Relaxed structures: P6/mmm TaB2(0001) on Pbcm PbO(100)

6 cells of TaB2(0001) on 2 of PbO(100), with [1-100] along [010]; the film is strained by +3.1% and +2.2% in the plane and −1.5% along its normal. The learned potential PET-MAD placed the film on the substrate, for up to three pairs of terminations. DFT then relaxed up to 6 Å on each side of the interface, with the rest of the substrate held and the rest of the film rigid, and the same atoms of each slab alone.

The interface (48 B, 32 O, 32 Pb and 24 Ta atoms), relaxed in r2SCAN+rVV10:
136
Lattice="0 5.5022 0 -9.448 0 0 0 0 48" pbc="T T F"
Pb -5.893 2.788 6.631
Pb -1.169 2.788 6.631
Pb -8.255 5.42 6.628
Pb -3.531 5.42 6.628
O -8.254 3.232 7.194
O -3.53 3.232 7.194
O -5.893 4.978 7.192
O -1.169 4.978 7.192
O -8.256 0.485 8.784
O -3.532 0.485 8.784
O -5.891 2.225 8.786
O -1.167 2.225 8.786
Pb -5.891 0.038 9.348
Pb -1.167 0.038 9.348
Pb -8.252 2.67 9.352
Pb -3.528 2.67 9.352
Pb -5.905 2.809 12.56
Pb -1.181 2.809 12.56
Pb -8.267 5.444 12.56
Pb -3.543 5.444 12.56
O -8.267 3.254 13.13
O -3.543 3.254 13.13
O -5.905 4.999 13.13
O -1.181 4.999 13.13
O -8.267 0.503 14.721
O -3.543 0.503 14.721
O -5.905 2.248 14.721
O -1.181 2.248 14.721
Pb -5.905 0.058 15.291
Pb -1.181 0.058 15.291
Pb -8.267 2.693 15.291
Pb -3.543 2.693 15.291
Pb -5.905 2.809 18.475
Pb -1.181 2.809 18.475
Pb -8.267 5.444 18.475
Pb -3.543 5.444 18.475
O -8.267 3.254 19.045
O -3.543 3.254 19.045
O -5.905 4.999 19.045
O -1.181 4.999 19.045
O -8.267 0.503 20.636
O -3.543 0.503 20.636
O -5.905 2.248 20.636
O -1.181 2.248 20.636
Pb -5.905 0.058 21.206
Pb -1.181 0.058 21.206
Pb -8.267 2.693 21.206
Pb -3.543 2.693 21.206
O -8.694 3.858 23.951
Pb -8.596 0.435 24.323
Pb -6.204 3.28 24.382
Pb -3.505 0.284 24.454
Pb -1.022 3.129 25.032
O -6.638 5.345 25.219
O -4.033 3.816 25.256
O -1.391 5.365 25.432
O -4.003 1.067 26.437
O -6.42 2.558 26.465
Pb -6.119 0.46 27.263
Pb -4.291 3.113 27.328
Pb -8.513 3.085 27.53
Pb -1.985 0.254 27.566
O -9.113 0.439 28.021
O -1.527 3.182 28.081
Ta -9.077 0.418 29.914
Ta -1.374 3.16 29.958
Ta -5.999 0.405 30.208
Ta -7.566 3.163 30.228
Ta -4.435 3.163 30.226
Ta -2.873 0.411 30.262
B -1.259 1.325 31.635
B -9.172 2.243 31.63
B -9.173 4.079 31.629
B -1.259 4.995 31.637
B -7.596 1.321 31.664
B -4.435 1.334 31.691
B -6.008 2.231 31.685
B -2.84 2.247 31.679
B -6.006 4.09 31.691
B -2.84 4.078 31.681
B -7.598 4.998 31.669
B -4.433 4.986 31.694
Ta -9.153 0.409 33.303
Ta -6.002 0.409 33.327
Ta -2.849 0.408 33.33
Ta -7.588 3.16 33.304
Ta -4.433 3.16 33.333
Ta -1.281 3.159 33.309
B -7.579 1.327 34.928
B -4.429 1.327 34.928
B -1.28 1.327 34.928
B -9.153 2.242 34.928
B -6.004 2.242 34.928
B -2.855 2.242 34.928
B -9.153 4.078 34.928
B -6.004 4.078 34.928
B -2.855 4.078 34.928
B -7.579 4.993 34.928
B -4.429 4.993 34.928
B -1.28 4.993 34.928
Ta -9.153 0.409 36.559
Ta -6.004 0.409 36.559
Ta -2.855 0.409 36.559
Ta -7.579 3.16 36.559
Ta -4.429 3.16 36.559
Ta -1.28 3.16 36.559
B -7.579 1.327 38.17
B -4.43 1.327 38.17
B -1.281 1.327 38.17
B -9.153 2.241 38.17
B -6.004 2.241 38.17
B -2.855 2.241 38.17
B -9.154 4.078 38.17
B -6.005 4.078 38.17
B -2.856 4.078 38.17
B -7.579 4.992 38.17
B -4.429 4.992 38.17
B -1.28 4.992 38.17
Ta -9.153 0.406 39.776
Ta -6.004 0.406 39.776
Ta -2.855 0.406 39.776
Ta -7.579 3.157 39.776
Ta -4.429 3.157 39.776
Ta -1.28 3.157 39.776
B -7.578 1.326 41.369
B -4.429 1.326 41.369
B -1.28 1.326 41.369
B -9.152 2.239 41.369
B -6.002 2.239 41.369
B -2.853 2.239 41.369
B -9.153 4.077 41.369
B -6.004 4.077 41.369
B -2.854 4.077 41.369
B -7.577 4.99 41.369
B -4.428 4.99 41.369
B -1.278 4.99 41.369

The strained slab of P6/mmm TaB2(0001) alone (48 B and 24 Ta atoms), relaxed in r2SCAN+rVV10:
72
Lattice="0 5.5022 0 -9.448 0 0 0 0 25.6" pbc="T T F"
Ta -9.157 0.389 7.265
Ta -6.008 0.389 7.265
Ta -2.858 0.389 7.265
Ta -7.582 3.14 7.265
Ta -4.433 3.14 7.265
Ta -1.284 3.14 7.265
B -7.583 1.311 8.715
B -4.433 1.311 8.715
B -1.284 1.311 8.715
B -9.157 2.218 8.715
B -6.008 2.218 8.715
B -2.859 2.218 8.715
B -9.157 4.062 8.715
B -6.008 4.062 8.715
B -2.859 4.062 8.715
B -7.583 4.969 8.715
B -4.433 4.969 8.715
B -1.284 4.969 8.715
Ta -9.157 0.389 10.368
Ta -6.008 0.389 10.368
Ta -2.858 0.389 10.368
Ta -7.582 3.14 10.368
Ta -4.433 3.14 10.368
Ta -1.284 3.14 10.368
B -7.582 1.307 11.988
B -4.433 1.307 11.988
B -1.284 1.307 11.988
B -9.157 2.222 11.988
B -6.008 2.222 11.988
B -2.858 2.222 11.988
B -9.157 4.058 11.988
B -6.008 4.058 11.988
B -2.859 4.058 11.988
B -7.582 4.973 11.988
B -4.433 4.973 11.988
B -1.284 4.973 11.988
Ta -9.157 0.389 13.618
Ta -6.008 0.389 13.618
Ta -2.858 0.389 13.618
Ta -7.582 3.14 13.618
Ta -4.433 3.14 13.618
Ta -1.284 3.14 13.618
B -7.583 1.307 15.229
B -4.434 1.307 15.229
B -1.285 1.307 15.229
B -9.157 2.221 15.229
B -6.008 2.221 15.229
B -2.859 2.221 15.229
B -9.158 4.058 15.229
B -6.009 4.058 15.229
B -2.859 4.058 15.229
B -7.583 4.972 15.229
B -4.433 4.972 15.229
B -1.284 4.972 15.229
Ta -9.157 0.386 16.835
Ta -6.008 0.386 16.835
Ta -2.859 0.386 16.835
Ta -7.583 3.137 16.835
Ta -4.433 3.137 16.835
Ta -1.284 3.137 16.835
B -7.582 1.306 18.428
B -4.433 1.306 18.428
B -1.284 1.306 18.428
B -9.155 2.219 18.428
B -6.006 2.219 18.428
B -2.857 2.219 18.428
B -9.157 4.057 18.428
B -6.008 4.057 18.428
B -2.858 4.057 18.428
B -7.581 4.97 18.428
B -4.431 4.97 18.428
B -1.282 4.97 18.428

The interface (48 B, 32 O, 32 Pb and 24 Ta atoms), relaxed in r2SCAN+rVV10:
136
Lattice="0 5.5022 0 -9.448 0 0 0 0 48" pbc="T T F"
Pb -5.893 2.788 6.58
Pb -1.169 2.788 6.58
Pb -8.255 5.42 6.578
Pb -3.531 5.42 6.578
O -8.254 3.232 7.143
O -3.53 3.232 7.143
O -5.893 4.978 7.142
O -1.169 4.978 7.142
O -8.256 0.485 8.733
O -3.532 0.485 8.733
O -5.891 2.225 8.736
O -1.167 2.225 8.736
Pb -5.891 0.038 9.297
Pb -1.167 0.038 9.297
Pb -8.252 2.67 9.301
Pb -3.528 2.67 9.301
Pb -5.905 2.809 12.509
Pb -1.181 2.809 12.509
Pb -8.267 5.444 12.509
Pb -3.543 5.444 12.509
O -8.267 3.254 13.079
O -3.543 3.254 13.079
O -5.905 4.999 13.079
O -1.181 4.999 13.079
O -8.267 0.503 14.671
O -3.543 0.503 14.671
O -5.905 2.248 14.671
O -1.181 2.248 14.671
Pb -5.905 0.058 15.241
Pb -1.181 0.058 15.241
Pb -8.267 2.693 15.241
Pb -3.543 2.693 15.241
Pb -5.905 2.809 18.424
Pb -1.181 2.809 18.424
Pb -8.267 5.444 18.424
Pb -3.543 5.444 18.424
O -8.267 3.254 18.994
O -3.543 3.254 18.994
O -5.905 4.999 18.994
O -1.181 4.999 18.994
O -8.267 0.503 20.586
O -3.543 0.503 20.586
O -5.905 2.248 20.586
O -1.181 2.248 20.586
Pb -5.905 0.058 21.156
Pb -1.181 0.058 21.156
Pb -8.267 2.693 21.156
Pb -3.543 2.693 21.156
Pb -8.291 0.1 24.366
Pb -3.551 0.101 24.387
Pb -5.93 2.973 24.387
Pb -1.191 2.974 24.362
O -8.284 3.429 24.931
O -3.559 3.42 24.925
O -5.921 5.162 24.93
O -1.198 5.15 24.935
O -8.265 0.675 26.518
O -1.215 2.406 26.518
O -3.578 0.641 26.555
O -5.904 2.441 26.558
Pb -5.939 0.242 27.097
Pb -1.176 0.215 27.12
Pb -3.544 2.842 27.096
Pb -8.309 2.869 27.12
B -8.694 1.116 30.119
B -5.542 1.128 30.143
B -2.394 1.115 30.136
B -7.117 2.026 30.136
B -3.97 2.014 30.142
B -0.817 2.025 30.118
B -7.119 3.864 30.145
B -3.969 3.876 30.147
B -0.817 3.865 30.129
B -8.694 4.778 30.129
B -5.542 4.768 30.145
B -2.394 4.779 30.143
Ta -7.109 0.192 31.758
Ta -3.973 0.192 31.777
Ta -0.823 0.192 31.761
Ta -8.689 2.948 31.761
Ta -5.539 2.949 31.777
Ta -2.402 2.948 31.757
B -8.693 1.116 33.346
B -2.393 1.116 33.35
B -7.119 2.025 33.35
B -0.819 2.025 33.346
B -0.819 3.868 33.346
B -8.693 4.775 33.346
B -5.544 1.119 33.353
B -3.968 2.023 33.353
B -7.119 3.869 33.351
B -3.968 3.87 33.355
B -5.544 4.774 33.355
B -2.393 4.775 33.35
Ta -7.118 0.195 34.971
Ta -3.969 0.195 34.971
Ta -0.819 0.195 34.971
Ta -8.693 2.946 34.971
Ta -5.543 2.946 34.971
Ta -2.394 2.946 34.971
B -8.693 1.113 36.601
B -5.543 1.113 36.601
B -2.394 1.113 36.601
B -7.118 2.028 36.601
B -3.969 2.028 36.601
B -0.819 2.028 36.601
B -7.118 3.864 36.601
B -3.969 3.864 36.601
B -0.819 3.864 36.601
B -8.693 4.779 36.601
B -5.543 4.779 36.601
B -2.394 4.779 36.601
Ta -7.118 0.193 38.215
Ta -3.969 0.193 38.215
Ta -0.819 0.193 38.215
Ta -8.693 2.944 38.215
Ta -5.543 2.944 38.215
Ta -2.394 2.944 38.215
B -8.695 1.113 39.887
B -5.546 1.113 39.887
B -2.396 1.113 39.887
B -7.12 2.026 39.888
B -3.97 2.026 39.888
B -0.821 2.026 39.888
B -7.12 3.864 39.887
B -3.971 3.864 39.887
B -0.822 3.864 39.887
B -8.694 4.777 39.888
B -5.545 4.777 39.888
B -2.396 4.777 39.888
Ta -7.12 0.194 41.416
Ta -3.971 0.194 41.416
Ta -0.822 0.194 41.416
Ta -8.695 2.945 41.416
Ta -5.546 2.945 41.416
Ta -2.396 2.945 41.416

The strained slab of P6/mmm TaB2(0001) alone (48 B and 24 Ta atoms), relaxed in r2SCAN+rVV10:
72
Lattice="0 5.5022 0 -9.448 0 0 0 0 25.6" pbc="T T F"
B -8.693 1.124 7.149
B -5.544 1.123 7.149
B -2.395 1.123 7.149
B -7.118 2.029 7.149
B -3.97 2.029 7.149
B -0.82 2.028 7.149
B -7.119 3.875 7.149
B -3.969 3.874 7.149
B -0.82 3.874 7.149
B -8.694 4.78 7.149
B -5.544 4.779 7.149
B -2.394 4.78 7.149
Ta -7.119 0.2 8.779
Ta -3.969 0.2 8.779
Ta -0.82 0.2 8.779
Ta -8.693 2.952 8.779
Ta -5.544 2.952 8.779
Ta -2.394 2.951 8.779
B -8.693 1.122 10.36
B -5.544 1.122 10.36
B -2.394 1.122 10.36
B -7.119 2.03 10.36
B -3.969 2.03 10.36
B -0.82 2.03 10.36
B -7.119 3.873 10.36
B -3.969 3.873 10.36
B -0.82 3.873 10.36
B -8.693 4.781 10.36
B -5.544 4.781 10.36
B -2.394 4.781 10.36
Ta -7.119 0.2 11.983
Ta -3.969 0.2 11.983
Ta -0.82 0.2 11.983
Ta -8.693 2.952 11.983
Ta -5.544 2.952 11.983
Ta -2.394 2.952 11.983
B -8.693 1.119 13.613
B -5.544 1.119 13.613
B -2.395 1.119 13.613
B -7.118 2.033 13.613
B -3.969 2.033 13.613
B -0.82 2.033 13.613
B -7.119 3.87 13.613
B -3.969 3.87 13.613
B -0.82 3.87 13.613
B -8.693 4.785 13.613
B -5.544 4.785 13.613
B -2.394 4.785 13.613
Ta -7.119 0.199 15.226
Ta -3.969 0.199 15.226
Ta -0.82 0.199 15.226
Ta -8.693 2.95 15.226
Ta -5.544 2.95 15.226
Ta -2.394 2.95 15.226
B -8.695 1.119 16.899
B -5.546 1.119 16.899
B -2.397 1.119 16.899
B -7.12 2.032 16.899
B -3.971 2.032 16.899
B -0.822 2.032 16.899
B -7.121 3.87 16.899
B -3.971 3.87 16.899
B -0.822 3.87 16.899
B -8.695 4.783 16.899
B -5.546 4.783 16.899
B -2.396 4.783 16.899
Ta -7.121 0.199 18.428
Ta -3.972 0.199 18.428
Ta -0.822 0.199 18.428
Ta -8.695 2.95 18.428
Ta -5.546 2.95 18.428
Ta -2.397 2.95 18.428
